Relaxed structures from a DFT study of the gas-phase reaction Si(CH3)3(OCH3) + SiF(OSiH3)3 → SiF(CH3)3 + Si(OCH3)(OSiH3)3; second reactant: a molecular model of a fluoride, surface modeled: silica

They can include metastable forms and fragments. Learned potentials proposed many of the starting structures.

The reactants' complex (4 C, 1 F, 21 H, 4 O and 5 Si atoms, singlet), relaxed in ωB97X-D3(BJ):
35
pbc="F F F"
C -1.811 0.575 -1.212
H -1.284 1.48 -1.547
H -1.613 -0.222 -1.949
H -2.895 0.782 -1.195
O -1.343 0.226 0.079
Si -1.666 -1.287 0.706
C -0.653 -2.571 -0.197
H -0.844 -2.55 -1.282
H 0.422 -2.411 -0.029
H -0.907 -3.582 0.162
C -3.484 -1.663 0.478
H -3.735 -2.626 0.951
H -4.113 -0.886 0.942
H -3.76 -1.734 -0.586
C -1.225 -1.221 2.509
H -1.398 -2.204 2.978
H -1.84 -0.478 3.04
H -0.167 -0.957 2.646
F 1.638 -0.267 0.958
Si 1.748 0.793 -0.228
O 1.22 0.114 -1.589
Si 1.716 -0.97 -2.717
H 0.512 -1.461 -3.43
H 2.628 -0.309 -3.684
H 2.417 -2.107 -2.07
O 0.931 2.123 0.15
Si -0.188 2.687 1.224
H 0.363 3.96 1.758
H -1.461 2.989 0.532
H -0.384 1.746 2.348
O 3.317 1.159 -0.397
Si 4.25 2.436 0.062
H 4.02 3.585 -0.849
H 5.668 2.011 -0.018
H 3.921 2.837 1.454
